Relaxed surfaces of Ni2ZrGa (Fm-3m)

Miller indices refer to the conventional cell with roughly a = 6.0 Å. A slab's termination, or an adsorbate's site, needn't be the most stable one. Unless it was free, the lattice is the bulk crystal's, which may come from another functional.

A (110) slab (7 Ga, 14 Ni and 7 Zr atoms), relaxed in PBEsol:
28
Lattice="4.2659 0 0 0 6.0329 0 0 0 27.7977" pbc="T T F"
Zr 0 0 7.334
Ga 0 3.016 7.537
Ni 2.133 1.608 7.629
Ni 2.133 4.425 7.629
Ni 0 1.361 9.48
Ni 0 4.671 9.48
Ga 2.133 0 9.574
Zr 2.133 3.016 9.675
Zr 0 0 11.726
Ni 2.133 1.52 11.795
Ga 0 3.016 11.752
Ni 2.133 4.513 11.795
Ga 2.133 0 13.899
Ni 0 1.454 13.899
Zr 2.133 3.016 13.899
Ni 0 4.579 13.899
Ni 2.133 1.52 16.003
Ga 0 3.016 16.045
Ni 2.133 4.513 16.003
Zr 0 0 16.071
Zr 2.133 3.016 18.123
Ga 2.133 0 18.224
Ni 0 1.361 18.317
Ni 0 4.671 18.317
Ni 2.133 1.608 20.169
Ni 2.133 4.425 20.169
Ga 0 3.016 20.26
Zr 0 0 20.463

A (111) slab (4 Ga, 8 Ni and 4 Zr atoms), relaxed in PBEsol with the first 6 atoms held:
16
Lattice="4.2659 0 0 -2.133 3.6944 0 0 0 28.0616" pbc="T T F"
Ni 2.133 1.231 11.854
Ga 0 0 12.725
Ni 0 2.463 13.595
Zr 2.133 1.231 14.466
Ni 0 0 15.337
Ga 0 2.463 16.208
Zr 0 0 7.522
Ni 0 2.463 8.351
Ga 2.133 1.231 9.206
Ni 0 0 9.963
Zr 0 2.463 10.97
Ni 2.133 1.231 16.982
Zr 0 0 17.996
Ni 0 2.463 19.4
Ga 2.133 1.231 19.748
Ni 0 0 20.322

A (331) slab (8 Ga, 16 Ni and 8 Zr atoms), relaxed in PBEsol with the first 12 atoms held:
32
Lattice="4.2659 0 0 2.133 9.2973 0 0 0 25.7263" pbc="T T F"
Ga 4.266 3.915 10.96
Ni 2.133 2.447 11.306
Zr 4.266 0.979 11.652
Ni 4.266 8.808 11.998
Ga 2.133 7.34 12.344
Ni 4.266 5.872 12.69
Zr 2.133 4.404 13.036
Ni 4.266 2.936 13.382
Ga 2.133 1.468 13.728
Ni 0 0 14.074
Zr 4.266 7.829 14.42
Ni 2.133 6.361 14.766
Zr 2.133 9.263 7.581
Ni 4.266 7.805 8.031
Ga 2.133 6.347 8.286
Ni 4.266 4.986 8.688
Zr 2.133 3.375 8.783
Ni 4.266 1.921 9.195
Ga 2.133 0.519 9.545
Ni 2.133 8.407 9.851
Zr 4.266 6.846 10.329
Ni 2.133 5.197 10.562
Ga 4.266 4.874 15.112
Ni 2.133 3.503 15.445
Zr 4.266 1.803 15.764
Ga 2.133 8.223 16.601
Ni 4.266 6.786 16.699
Ni 2.133 0.099 16.781
Zr 2.133 5.319 17.249
Ni 4.266 3.763 17.326
Ga 2.133 2.385 17.751
Ni 4.266 1.093 17.968

A (311) slab (14 Ga, 28 Ni and 14 Zr atoms), relaxed in PBEsol:
56
Lattice="4.2659 0 0 0 14.1484 0 0 0 27.7329" pbc="T T F"
Zr 0 14.135 8.026
Ni 2.133 5.123 8.161
Ga 0 8.969 8.199
Ga 2.133 2.284 8.44
Ni 0 11.45 8.354
Ni 0 6.547 8.572
Ni 2.133 7.707 8.815
Ni 2.133 12.907 8.859
Zr 0 4.095 9.206
Zr 2.133 10.385 9.373
Ni 0 1.668 9.801
Ga 2.133 5.734 10.399
Ga 0 12.655 10.378
Zr 2.133 0.513 10.796
Ni 2.133 3.167 10.8
Zr 0 7.695 10.803
Ni 0 10.257 10.957
Ni 2.133 12.09 11.619
Ni 0 5.148 11.677
Ga 0 2.626 12.065
Ga 2.133 9.641 12.162
Ni 0 0.042 12.326
Ni 2.133 7.06 12.47
Zr 2.133 4.462 13.028
Ni 2.133 1.73 13.122
Zr 0 11.571 13.12
Ni 0 8.827 13.195
Ga 0 6.431 13.866
Ga 2.133 13.505 13.866
Ni 0 4.035 14.538
Zr 0 1.291 14.613
Ni 2.133 11.132 14.611
Zr 2.133 8.401 14.705
Ni 2.133 5.802 15.263
Ni 0 12.82 15.406
Ga 2.133 3.222 15.571
Ga 0 10.236 15.668
Ni 2.133 0.772 16.114
Ni 0 7.715 16.056
Ni 0 2.605 16.776
Zr 0 5.167 16.93
Ni 2.133 9.695 16.932
Zr 2.133 12.349 16.937
Ga 2.133 7.129 17.334
Ga 0 0.207 17.355
Ni 0 11.194 17.931
Zr 2.133 2.477 18.36
Zr 0 8.767 18.527
Ni 2.133 5.156 18.918
Ni 2.133 14.103 18.874
Ni 0 6.315 19.161
Ga 2.133 10.579 19.293
Ni 0 1.413 19.379
Ga 0 3.893 19.534
Ni 2.133 7.739 19.572
Zr 0 12.876 19.707
